Relaxed structures from a DFT study of interstitial H near the interface of ZrO2/SiO2 on Si(001)

They can include metastable forms and reference structures, such as a clean host or a free molecule. Learned potentials proposed many of the starting structures, and made any amorphous part.

A periodic cell (H8O260Si244Zr66), relaxed in HSE06:
578
Lattice="10.8885 10.8885 0 -10.8885 10.8885 0 1.0815 -0.3679 38.1182" pbc="T T T"
O -2.562 8.103 0.234
O -8.029 13.604 0.173
O 2.86 13.604 0.173
O -2.562 18.992 0.234
Si -1.422 9.257 0.29
Si -6.852 14.728 0.303
Si 4.037 14.728 0.303
Si -1.422 20.146 0.29
Si 1.601 1.717 0.433
Si 2.009 7.043 0.391
Si 1.601 12.606 0.433
Si 2.009 17.931 0.391
Si -3.682 6.964 0.518
Si -6.78 9.379 0.454
Si 4.108 9.379 0.454
Si -3.682 17.853 0.518
Si -1.708 3.564 0.642
Si -3.379 12.675 0.595
Si 7.51 12.675 0.595
Si -1.708 14.453 0.642
Si 0.248 8.137 1.57
Si -8.058 10.934 1.645
Si 2.83 10.934 1.645
Si 0.248 19.025 1.57
Si 3.029 5.449 1.734
Si -2.406 10.895 1.738
Si 8.482 10.895 1.738
Si -5.214 13.658 1.681
Si 5.675 13.658 1.681
Si 3.029 16.338 1.734
Si -2.577 5.376 1.825
Si -5.251 8.182 1.772
Si 5.638 8.182 1.772
Si -2.577 16.265 1.825
Si 0.106 2.749 1.873
Si 0.106 13.637 1.873
Si -1.099 6.785 3.019
Si -9.359 9.524 3.022
Si 1.53 9.524 3.022
Si -6.615 12.258 3.002
Si 4.273 12.258 3.002
Si -1.099 17.673 3.019
Si 1.562 4.147 3.087
Si -6.547 6.789 3.147
Si 4.341 6.789 3.147
Si -3.853 9.562 3.072
Si 7.035 9.562 3.072
Si 1.562 15.036 3.087
Si -1.103 1.283 3.213
Si -3.964 4.098 3.18
Si -1.103 12.171 3.213
Si -3.964 14.986 3.18
Si -7.975 8.181 4.408
Si -2.481 8.156 4.394
Si 2.913 8.181 4.408
Si -5.258 10.907 4.408
Si 5.631 10.907 4.408
Si -7.959 13.62 4.401
Si 2.93 13.62 4.401
Si -2.481 19.044 4.394
Si -2.538 2.699 4.458
Si 0.215 5.478 4.461
Si -10.632 10.826 4.518
Si 0.257 10.826 4.518
Si -2.538 13.588 4.458
Si 0.215 16.367 4.461
Si -5.246 5.457 4.559
Si -5.246 16.346 4.559
Si -1.155 4.083 5.795
Si 4.252 4.073 5.827
Si -3.831 6.826 5.826
Si 1.568 6.836 5.802
Si -6.603 9.535 5.784
Si -1.152 9.489 5.819
Si 4.286 9.535 5.784
Si -3.906 12.244 5.803
Si 6.983 12.244 5.803
Si -9.282 12.251 5.809
Si 1.606 12.251 5.809
Si -1.155 14.971 5.795
Si 4.252 14.961 5.827
Si -3.831 17.715 5.826
Si 1.568 17.724 5.802
Si -1.152 20.377 5.819
Si -2.525 10.878 7.138
Si 8.363 10.878 7.138
Si 0.213 2.72 7.155
Si -2.496 5.441 7.187
Si 2.91 5.464 7.16
Si 0.207 8.15 7.189
Si -5.227 8.183 7.161
Si 5.662 8.183 7.161
Si -7.937 10.898 7.183
Si 2.952 10.898 7.183
Si -5.251 13.609 7.164
Si 0.213 13.608 7.155
Si 5.638 13.609 7.164
Si -2.496 16.329 7.187
Si 2.91 16.353 7.16
Si 0.207 19.038 7.189
Si -1.173 1.355 8.499
Si -3.889 4.075 8.522
Si 1.56 4.107 8.514
Si -6.594 6.803 8.515
Si 4.294 6.803 8.515
Si -9.317 9.522 8.523
Si -3.862 9.539 8.526
Si 1.571 9.522 8.523
Si 7.027 9.539 8.526
Si -1.173 12.243 8.499
Si -6.575 12.259 8.549
Si 4.313 12.259 8.549
Si -3.889 14.963 8.522
Si 1.56 14.996 8.514
Si -1.145 6.799 8.561
Si -1.145 17.687 8.561
Si 2.952 2.777 9.863
Si -5.241 5.439 9.887
Si 0.209 5.435 9.912
Si 5.647 5.439 9.887
Si -7.936 8.174 9.884
Si -2.523 8.17 9.904
Si 2.952 8.174 9.884
Si 8.366 8.17 9.904
Si -5.195 10.905 9.896
Si 0.168 10.862 9.853
Si 5.694 10.905 9.896
Si 11.057 10.862 9.853
Si -2.54 13.589 9.881
Si 8.348 13.589 9.881
Si 2.952 13.666 9.863
Si 0.21 16.323 9.912
Si 1.559 1.373 11.1
Si 1.559 12.261 11.1
Si -1.204 4.079 11.224
Si -3.902 6.809 11.246
Si 1.585 6.814 11.245
Si 6.986 6.809 11.246
Si -6.533 9.527 11.227
Si 4.355 9.527 11.227
Si -1.204 14.967 11.224
Si 1.585 17.703 11.245
Si 4.314 4.099 11.298
Si -1.184 9.532 11.29
Si 9.705 9.532 11.29
Si -3.863 12.241 11.314
Si 7.026 12.241 11.314
Si 4.315 14.988 11.298
Si -7.922 10.968 12.429
Si 2.966 10.968 12.429
Si 0.172 2.648 12.463
Si 0.172 13.536 12.463
Si -2.553 5.457 12.603
Si 2.965 5.511 12.635
Si 0.218 8.167 12.604
Si -2.553 16.346 12.603
Si 2.965 16.4 12.635
Si 0.218 19.056 12.604
Si -5.207 8.172 12.663
Si 5.681 8.172 12.663
Si -2.558 10.844 12.725
Si 8.33 10.844 12.725
Si -5.213 13.614 12.686
Si 5.676 13.614 12.686
Si 1.53 4.038 13.737
Si 1.53 14.927 13.737
Si -9.222 9.599 13.77
Si 1.666 9.599 13.77
Si -1.16 6.813 13.958
Si -6.613 12.2 13.956
Si -1.106 12.206 13.958
Si 4.275 12.2 13.956
Si 9.782 12.206 13.958
Si -1.16 17.701 13.958
Si -6.636 6.916 14.083
Si 4.252 6.916 14.083
Si -3.879 15.006 14.056
Si 7.01 15.006 14.056
Si -3.884 9.472 14.18
Si 7.005 9.472 14.18
Si 2.619 2.517 15.101
Si 0.041 5.175 15.093
Si 2.619 13.405 15.101
Si 0.041 16.063 15.093
Si 0.561 0.181 15.189
Si -2.168 2.962 15.223
Si -7.611 8.775 15.245
Si 3.278 8.775 15.245
Si 0.561 11.069 15.189
Si -2.168 13.851 15.223
Si -5.791 10.399 15.255
Si 5.097 10.399 15.255
Si -5.034 5.762 15.353
Si 5.855 5.762 15.353
Si -2.645 7.841 15.502
Si 8.243 7.841 15.502
O 1.561 1.391 15.628
O 1.561 12.279 15.628
O -1.053 4.08 15.693
O -1.052 14.969 15.693
O -3.825 6.761 15.798
O 7.064 6.761 15.798
H 0.822 5.798 16.183
H 0.822 16.687 16.183
O 3.038 3.323 16.447
O 3.038 14.211 16.447
O 0.321 10.25 16.591
O -2.718 13.091 16.561
O 8.17 13.091 16.561
O 0.321 21.139 16.591
O 2.498 8.662 16.716
H -5.512 10.826 16.655
H 5.376 10.826 16.655
O 2.499 19.55 16.716
O 5.133 5.399 16.767
O 5.134 16.287 16.767
O -1.977 8.097 16.99
O -1.977 18.985 16.99
Si 1.294 9.371 17.565
Si 1.294 20.26 17.565
Si 2.581 3.392 17.996
O -0.846 5.937 18.045
Si 2.581 14.281 17.996
O -4.412 14.436 17.963
O 6.476 14.436 17.963
O -0.846 16.825 18.045
O 1.069 4.007 18.126
Si -3.02 13.618 18.059
Si 7.868 13.618 18.059
O 1.069 14.895 18.126
Si 5.316 4.649 18.177
Si -1.095 7.525 18.239
Si 5.316 15.537 18.177
Si -1.095 18.414 18.239
O 0.343 8.262 18.253
O 0.343 19.15 18.253
O -1.662 3.5 18.531
O -1.662 14.388 18.531
O -8.245 12.803 18.62
O 2.644 12.803 18.62
O 3.825 4.21 18.668
Si -0.386 4.517 18.693
O -8.916 10.272 18.724
O 1.972 10.272 18.724
O 3.825 15.098 18.668
Si -0.386 15.405 18.693
O -3.398 12.408 19.036
O 7.49 12.408 19.036
O -4.957 5.572 19.357
O 5.932 5.572 19.357
Si -8.834 11.653 19.568
Si 2.054 11.653 19.568
O -1.858 7.775 19.676
O -1.858 18.663 19.676
O 0.55 1.247 19.959
O 0.55 12.135 19.959
O -4.246 10.117 20.052
O 6.643 10.117 20.052
O -0.178 4.747 20.27
Si -3.358 11.462 20.331
Si 7.53 11.462 20.331
O -0.178 15.635 20.27
O -1.774 11.146 20.546
O 9.114 11.146 20.546
Si -4.519 5.209 20.876
O -7.958 11.486 20.911
O 2.931 11.486 20.911
Si -4.519 16.098 20.876
Si -0.501 1.03 21.14
Si -0.501 11.919 21.14
O -3.072 4.565 21.156
O -3.072 15.453 21.156
Si -1.689 8.011 21.277
Si -1.689 18.899 21.277
Zr -4.915 8.827 21.37
Zr 5.973 8.827 21.37
O -5.609 15.063 21.518
O 5.28 15.063 21.518
O -4.537 6.677 21.58
O 6.351 6.677 21.58
O -0.517 8.962 21.669
O -3.83 12.129 21.717
O 7.059 12.129 21.717
O -0.517 19.851 21.669
O 3.253 5.777 21.767
O 3.253 16.666 21.767
Zr -1.174 4.478 21.888
Zr -1.174 15.367 21.888
O -0.858 2.42 21.96
O -6.754 8.25 21.974
O 4.134 8.25 21.974
O -0.858 13.308 21.96
O -1.57 6.604 22.129
O -3.038 8.588 22.079
O 7.85 8.588 22.079
O -1.57 17.493 22.129
O 2.853 3.169 22.241
O 2.853 14.058 22.241
Si 3.893 4.385 22.284
O 1.546 7.696 22.261
Si 3.893 15.274 22.284
O 1.546 18.584 22.261
O 0.162 0.293 22.425
O 0.162 11.181 22.425
Si 3.015 7.2 22.479
Si 3.015 18.088 22.479
O -5.507 10.295 22.665
O 5.381 10.295 22.665
Zr -7.752 11.936 22.828
Zr 3.136 11.936 22.828
O 0.39 4.811 23.235
Zr 0.689 9.239 23.216
O 0.39 15.7 23.235
Zr 0.689 20.128 23.216
Zr -3.313 6.651 23.405
O -8.304 9.977 23.372
O 2.584 9.977 23.372
Zr -3.313 17.54 23.405
Zr -4.311 11.767 23.615
Zr 6.578 11.767 23.615
O -6.014 12.838 23.676
O 4.875 12.838 23.676
O 1.603 1.831 23.82
O 1.603 12.72 23.82
O 3.856 4.607 23.937
O -4.422 5.038 23.942
O 3.856 15.495 23.937
O -4.422 15.927 23.942
O -2.037 4.893 24.021
O -2.037 15.782 24.021
Zr -0.456 1.558 24.054
O 3.344 7.221 24.144
O -5.007 7.632 24.145
O 5.882 7.632 24.145
Zr -0.456 12.446 24.054
O -2.477 12.904 24.098
O 8.412 12.904 24.098
O 3.344 18.11 24.144
Zr -6.454 9.221 24.236
Zr 4.434 9.221 24.236
Zr 1.85 3.844 24.254
Zr 1.85 14.732 24.254
Zr -0.468 6.042 24.829
O 0.57 7.85 24.782
Zr -0.468 16.93 24.829
O 0.57 18.738 24.782
O -2.17 7.46 24.873
O -0.249 10.638 24.851
O 10.639 10.638 24.851
O -2.17 18.348 24.873
O -4.656 10.176 24.988
O 6.232 10.176 24.988
Zr 5.031 5.949 25.104
Zr -3.379 14.528 25.144
Zr 7.51 14.528 25.144
Zr 5.031 16.837 25.104
O -7.175 11.214 25.198
O 3.713 11.214 25.198
O 0.113 3.085 25.358
O 0.113 13.973 25.358
O 1.375 5.496 25.556
O -4.314 12.592 25.626
O 6.575 12.592 25.626
O 1.375 16.384 25.556
Zr -6.354 13.095 25.825
Zr 4.534 13.095 25.825
O 2.712 3.033 25.994
O 2.712 13.922 25.994
Zr 2.138 7.325 26.138
O -7.181 8.774 26.141
O 3.708 8.774 26.141
O -5.299 14.918 26.058
O 5.589 14.918 26.058
Zr 2.138 18.214 26.138
O -4.189 6.287 26.455
O 6.699 6.287 26.455
O 3.751 6.04 26.638
O -2.284 9.78 26.632
O 8.604 9.78 26.632
O 3.751 16.928 26.638
O -1.107 6.017 26.707
O -1.107 16.906 26.707
Zr -2.585 7.597 26.885
Zr 8.303 7.597 26.885
Zr -0.366 10.435 26.917
Zr 10.523 10.435 26.917
Zr -4.078 10.667 26.868
Zr 6.81 10.667 26.868
O 1.476 0.796 27.005
O -2.898 3.763 27.042
O 1.286 9.141 27.012
Zr -7.857 10.476 27.039
Zr 3.031 10.476 27.039
O 1.476 11.684 27.005
O -2.898 14.652 27.042
O 1.286 20.03 27.012
O -0.951 1.476 27.169
O -0.951 12.364 27.169
Zr 0.941 2.739 27.262
Zr 0.941 13.627 27.262
O -6.173 11.793 27.466
O 4.716 11.793 27.466
O -4.393 8.848 27.699
O 6.496 8.848 27.699
Zr -4.384 4.925 28.021
Zr -4.384 15.814 28.021
O -0.907 7.956 28.136
O -0.907 18.845 28.136
O 1.895 6.881 28.191
O 1.895 17.769 28.191
O -0.495 3.939 28.33
O -3.622 12.041 28.306
O 7.266 12.041 28.306
O -0.495 14.828 28.33
O 2.255 3.771 28.453
Zr -1.995 13.391 28.544
Zr 8.893 13.391 28.544
O 2.255 14.66 28.453
Zr 3.362 5.48 28.639
O -5.971 14.57 28.601
O 4.918 14.57 28.601
Zr 3.362 16.368 28.639
O -2.856 6.195 28.675
O -2.856 17.084 28.675
Zr -0.925 5.889 28.88
Zr -0.925 16.777 28.88
O -5.68 6.406 28.986
O 5.208 6.406 28.986
O -8.088 9.693 29.021
O 2.801 9.693 29.021
O -0.262 10.348 29.018
O 10.626 10.348 29.018
Zr 0.836 8.531 29.129
Zr 0.836 19.419 29.129
Zr -5.281 12.779 29.351
Zr 5.607 12.779 29.351
O 0.89 1.891 29.531
Zr -5.103 8.34 29.544
Zr 5.786 8.34 29.544
O 0.89 12.78 29.531
O -3.585 14.359 29.562
O 7.304 14.359 29.562
O -5.477 10.505 29.809
O 5.411 10.505 29.809
O -7.158 12.409 30.037
O 3.73 12.409 30.037
O 0.16 6.97 30.261
O 0.16 17.859 30.261
Zr 2.345 2.973 30.36
O -1.646 12.751 30.434
O 9.242 12.751 30.434
Zr 2.345 13.862 30.36
O 2.872 5.114 30.52
O 2.872 16.002 30.52
O -3.498 8.234 30.552
O 7.39 8.234 30.552
Zr -7.274 10.371 30.678
Zr 3.615 10.371 30.678
Zr -0.001 11.383 30.751
Zr 10.887 11.383 30.751
O -1.33 4.639 30.937
O -1.33 15.527 30.937
O 0.926 9.376 31.043
O 0.926 20.265 31.043
O -6.443 8.498 31.073
O 4.446 8.498 31.073
O -5.033 13.388 31.419
O 5.855 13.388 31.419
Zr -2.963 14.143 31.571
Zr 7.925 14.143 31.571
O 1.952 0.878 31.775
O 1.952 11.766 31.775
O 1.073 3.695 31.855
O 1.073 14.584 31.855
Si -3.171 8.43 32.12
Si 7.717 8.43 32.12
O 3.531 3.409 32.223
Si -0.295 4.506 32.157
O 3.531 14.297 32.223
Si -0.295 15.395 32.157
O -3.805 4.943 32.271
Zr 0.28 7.9 32.326
O -3.805 15.831 32.271
Zr 0.28 18.788 32.326
O 2.43 7.227 32.435
O -1.707 7.881 32.378
O 2.43 18.115 32.435
O -1.707 18.769 32.378
O -3.424 9.972 32.505
O 7.464 9.972 32.505
O -1.006 10.986 32.456
O 9.883 10.986 32.456
Zr 2.532 5.197 32.641
Zr 2.532 16.086 32.641
Si -6.051 13.497 32.688
Si 4.837 13.497 32.688
O 0.357 5.838 32.78
O -3.054 12.615 32.814
O 7.834 12.615 32.814
O 0.357 16.727 32.78
O -4.356 7.603 32.946
O 6.533 7.602 32.946
O -7.685 9.857 32.874
O 3.203 9.857 32.874
Si -2.472 11.149 33.111
Si 8.417 11.149 33.111
O -6.636 12.023 33.06
O 4.252 12.023 33.06
O 4.756 5.966 33.158
Zr -6.81 7.978 33.156
Zr 4.079 7.978 33.156
Si -8.145 11.382 33.161
Si 2.743 11.382 33.161
O 4.756 16.855 33.158
O -1.084 3.61 33.289
Si -4.488 5.956 33.291
Si 6.4 5.956 33.291
O -1.084 14.499 33.289
O -5.454 14.196 34.036
O 5.434 14.196 34.036
O 0.3 8.721 34.132
O 0.3 19.609 34.132
O 1.926 0.796 34.486
O 1.926 11.685 34.486
O 2.437 5.231 34.599
O 2.437 16.12 34.599
O -3.68 5.847 34.703
O -2.614 10.969 34.733
O 8.274 10.969 34.733
O -3.68 16.735 34.703
Si -0.881 3.445 34.941
Si -0.881 14.334 34.941
O 3.421 7.634 35.008
O 3.421 18.522 35.008
O 0.639 2.887 35.299
O 0.639 13.776 35.299
O -1.621 7.462 35.449
O -1.621 18.351 35.449
O 3.497 2.526 35.53
O -1.244 4.911 35.507
O -2.073 13.396 35.457
O 3.497 13.414 35.53
O 8.816 13.396 35.457
O -1.244 15.799 35.507
Si 1.968 1.944 35.639
Si 2.449 6.472 35.633
Si -0.132 8.141 35.567
Si 1.968 12.833 35.639
Si -5.768 13.676 35.564
Si 5.121 13.676 35.564
Si 2.449 17.361 35.633
Si -0.132 19.029 35.567
Si -2.394 6.059 35.68
O -4.67 12.463 35.705
O 6.219 12.463 35.705
Si -2.394 16.947 35.68
Si -3.059 12.139 35.754
Si 7.83 12.139 35.754
O 0.946 6.995 35.926
O 0.946 17.884 35.926
O -0.083 9.214 36.815
O -5.448 14.67 36.819
O 5.44 14.67 36.819
O -0.083 20.102 36.815
O 1.888 1.238 37.096
O 2.876 5.902 37.093
O 1.888 12.126 37.096
O 2.876 16.79 37.093
O -3.024 6 37.175
O -3.024 16.888 37.175
O -2.728 11.681 37.257
O 8.16 11.681 37.257
H -0.149 3.62 37.43
H -5.051 9.586 37.363
H 5.838 9.586 37.363
H -0.149 14.509 37.43
O -6.783 7.883 38.095
O 4.106 7.883 38.095
